Relaxed surfaces of Zr2Nb2C3 (R-3m)

Miller indices refer to the conventional cell with roughly a = 3.2 Å, c = 30.5 Å. A slab's termination, or an adsorbate's site, needn't be the most stable one. Unless it was free, the lattice is the bulk crystal's, which may come from another functional.

A (10-17) slab (15 C, 10 Nb and 10 Zr atoms), relaxed in r2SCAN+rVV10:
35
Lattice="3.241 0 0 -1.6205 12.2572 0 0 0 25.014" pbc="T T F"
Zr -0.003 1.622 7.731
C 1.618 3.24 7.665
Nb 1.617 10.744 7.742
C -0.003 12.095 7.683
Zr -0.001 4.871 7.831
C 1.62 6.687 7.843
Nb -0.001 8.073 8.141
Nb -0.004 12.201 9.939
C -0.002 1.413 10.002
Zr 1.618 3.12 10.046
C -0.001 4.765 10.063
Zr 1.62 6.38 10.232
C 0 8.13 10.25
Nb 1.622 9.633 10.436
Nb -0.003 1.422 12.233
C 1.619 2.891 12.385
Zr -0.001 4.611 12.418
C 1.621 6.258 12.507
Zr 0.001 7.906 12.596
C 1.622 9.625 12.629
Nb 0.003 11.095 12.781
Nb 1.619 2.884 14.578
C 0 4.386 14.764
Zr 1.621 6.137 14.782
C 0.001 7.751 14.951
Zr 1.623 9.396 14.968
C 0.002 11.103 15.012
Nb 0.004 0.315 15.075
Nb 0.001 4.443 16.873
C 1.621 5.829 17.171
Zr 0.001 7.645 17.183
C 0.003 0.422 17.331
Nb 1.624 1.772 17.272
C 1.623 9.277 17.349
Zr 0.003 10.895 17.283

A (1 0 -1 10) slab (15 C, 10 Nb and 10 Zr atoms), relaxed in r2SCAN+rVV10:
35
Lattice="3.241 0 0 0 13.96 0 0 0 24.4611" pbc="T T F"
C 1.621 1.583 7.596
Nb 0 2.946 7.679
Zr 0 13.66 7.873
C 1.621 12.053 7.957
Zr 0 10.441 8.3
C 1.621 8.675 8.522
Nb 0 7.338 8.824
C 0 3.336 9.688
Nb 1.621 4.87 9.659
Zr 1.621 1.605 9.985
C 0 13.945 10.076
Zr 1.621 12.312 10.336
C 0 10.622 10.573
Nb 1.621 9.161 10.747
Nb 0 6.72 11.695
C 1.621 5.231 11.782
Zr 0 3.532 12.035
C 1.621 1.881 12.231
Zr 0 0.23 12.426
C 1.621 12.491 12.679
Nb 0 11.002 12.767
Nb 1.621 8.561 13.714
C 0 7.101 13.888
Zr 1.621 5.41 14.125
C 0 3.777 14.385
Zr 1.621 2.158 14.477
C 0 0.426 14.773
Nb 1.621 12.852 14.802
Nb 0 10.384 15.637
C 1.621 9.048 15.939
Zr 0 7.281 16.161
C 1.621 5.67 16.504
Zr 0 4.063 16.588
Nb 0 0.816 16.782
C 1.621 2.179 16.865

A (10-14) slab (12 C, 8 Nb and 8 Zr atoms), relaxed in r2SCAN+rVV10:
28
Lattice="3.241 0 0 0 11.016 0 0 0 25.5154" pbc="T T F"
Nb 0 3.532 7.928
C 1.621 4.823 7.991
Zr 0 6.52 8.447
C 1.621 8.112 8.723
Zr 0 9.645 9.219
C 1.621 0.375 9.582
Nb 0 1.696 10.103
Nb 1.621 4.439 10.262
C 0 5.857 10.646
Zr 1.621 7.495 11.032
C 0 9.106 11.401
Zr 1.621 10.664 11.875
C 0 1.34 12.236
Nb 1.621 2.765 12.704
Nb 0 5.39 12.812
C 1.621 6.815 13.279
Zr 0 8.507 13.641
C 1.621 10.066 14.115
Zr 0 0.66 14.483
C 1.621 2.298 14.869
Nb 0 3.716 15.253
Nb 1.621 6.46 15.413
C 0 7.781 15.934
Zr 1.621 9.526 16.296
C 0 0.043 16.792
Zr 1.621 1.635 17.068
C 0 3.332 17.525
Nb 1.621 4.623 17.588
